Relaxed crystal structures

KCuZrF7 (Cmcm), relaxed in r2SCAN:
{"group": "Cmcm", "cell": {"a": 8.337, "b": 12.734, "c": 10.064}, "sites": [["K", "8g", 0.2393, 0.1005, 0.25], ["Cu", "8f", 0, 0.1345, 0.571], ["Zr", "8f", 0, 0.3656, 0.0686], ["F", "4a", 0, 0, 0], ["F", "4c", 0, 0.9203, 0.25], ["F", "8f", 0, 0.2042, 0.1099], ["F", "8f", 0, 0.2774, 0.6157], ["F", "8f", 0, 0.4746, 0.6139], ["F", "8g", 0.1404, 0.3633, 0.25], ["F", "16h", 0.231, 0.3734, 0.0129]]}

CuF3 (Im-3), relaxed in r2SCAN:
{"group": "Im-3", "cell": {"a": 7.201}, "sites": [["Cu", "8c", 0.25, 0.25, 0.25], ["F", "24g", 0, 0.297, 0.1944]]}

KCuF4 (P21/m), relaxed in r2SCAN:
{"group": "P2_1/m", "cell": {"a": 6.381, "b": 7.426, "c": 7.569, "beta": 107.42}, "sites": [["K", "2e", 0.4403, 0.25, 0.3619], ["K", "2e", 0.4608, 0.25, 0.8646], ["Cu", "2a", 0, 0, 0], ["Cu", "2c", 0, 0, 0.5], ["F", "2e", 0.9372, 0.25, 0.9482], ["F", "2e", 0.9447, 0.25, 0.5236], ["F", "4f", 0.0057, 0.0396, 0.2514], ["F", "4f", 0.297, 0.0423, 0.0677], ["F", "4f", 0.2989, 0.0366, 0.5818]]}

KCuF4 (P21/m), relaxed in r2SCAN:
{"group": "P2_1/m", "cell": {"a": 6.49, "b": 7.333, "c": 7.452, "beta": 107.15}, "sites": [["K", "2e", 0.4401, 0.25, 0.363], ["K", "2e", 0.4752, 0.25, 0.8692], ["Cu", "2a", 0, 0, 0], ["Cu", "2c", 0, 0, 0.5], ["F", "2e", 0.926, 0.25, 0.924], ["F", "2e", 0.9387, 0.25, 0.5462], ["F", "4f", 0.0142, 0.0668, 0.2537], ["F", "4f", 0.2917, 0.046, 0.0594], ["F", "4f", 0.2954, 0.0364, 0.5886]]}

KCu2F7 (Immm), relaxed in r2SCAN:
{"group": "Immm", "cell": {"a": 7.28, "b": 7.27, "c": 19.332}, "sites": [["K", "4i", 0, 0, 0.2473], ["K", "4j", 0.5, 0, 0.2349], ["Cu", "16o", 0.2487, 0.2514, 0.0933], ["F", "8l", 0, 0.2961, 0.075], ["F", "8l", 0, 0.2941, 0.3861], ["F", "8m", 0.1988, 0, 0.1129], ["F", "8m", 0.196, 0, 0.4229], ["F", "8n", 0.2922, 0.1957, 0], ["F", "16o", 0.2184, 0.2901, 0.1868]]}

KCuF4 (Cmc21), relaxed in r2SCAN:
{"group": "Cmc2_1", "cell": {"a": 3.854, "b": 14.81, "c": 5.846}, "sites": [["K", "4a", 0, 0.8419, 0.484], ["Cu", "4a", 0, 0.4179, 0.0237], ["F", "4a", 0, 0.3458, 0.7704], ["F", "4a", 0, 0.3149, 0.1984], ["F", "4a", 0, 0.479, 0.3237], ["F", "4a", 0, 0.9236, 0.0302]]}

KCuF4 (C2/m), relaxed in r2SCAN:
{"group": "C2/m", "cell": {"a": 12.929, "b": 7.434, "c": 7.509, "beta": 106.94}, "sites": [["K", "4i", 0.2038, 0, 0.102], ["K", "4i", 0.2053, 0, 0.6033], ["Cu", "8j", -0.0001, 0.2524, 0.25], ["F", "4g", 0, 0.2956, 0], ["F", "4h", 0, 0.1971, 0.5], ["F", "4i", -0.0008, 0, 0.1992], ["F", "4i", 0.5008, 0, 0.3007], ["F", "8j", 0.1488, 0.2426, 0.325], ["F", "8j", 0.149, 0.2445, 0.8242]]}

KCuF4 (C2/m), relaxed in r2SCAN:
{"group": "C2/m", "cell": {"a": 13.091, "b": 7.346, "c": 7.429, "beta": 106.48}, "sites": [["K", "4i", 0.2057, 0, 0.1005], ["K", "4i", 0.2087, 0, 0.6053], ["Cu", "8j", 0.0002, 0.2527, 0.2498], ["F", "4g", 0, 0.3205, 0], ["F", "4h", 0, 0.1783, 0.5], ["F", "4i", -0.0031, 0, 0.177], ["F", "4i", 0.505, 0, 0.3254], ["F", "8j", 0.1477, 0.2395, 0.3231], ["F", "8j", 0.1474, 0.2475, 0.8222]]}

KCuF4 (C2/m), relaxed in HSE06:
{"group": "C2/m", "cell": {"a": 13.19, "b": 7.423, "c": 7.509, "beta": 106.56}, "sites": [["K", "4i", 0.2073, 0, 0.1035], ["K", "4i", 0.2085, 0, 0.6045], ["Cu", "8j", -0.0001, 0.2521, 0.2498], ["F", "4g", 0, 0.2975, 0], ["F", "4h", 0, 0.1967, 0.5], ["F", "4i", -0.0007, 0, 0.1977], ["F", "4i", 0.5007, 0, 0.3015], ["F", "8j", 0.1459, 0.2424, 0.3232], ["F", "8j", 0.146, 0.244, 0.8226]]}

KCuF4 (I4/mcm), relaxed in HSE06:
{"group": "I4/mcm", "cell": {"a": 5.886, "c": 11.185}, "sites": [["K", "4a", 0, 0, 0.25], ["Cu", "4d", 0, 0.5, 0], ["F", "16l", 0.1491, 0.6491, 0.1096]]}
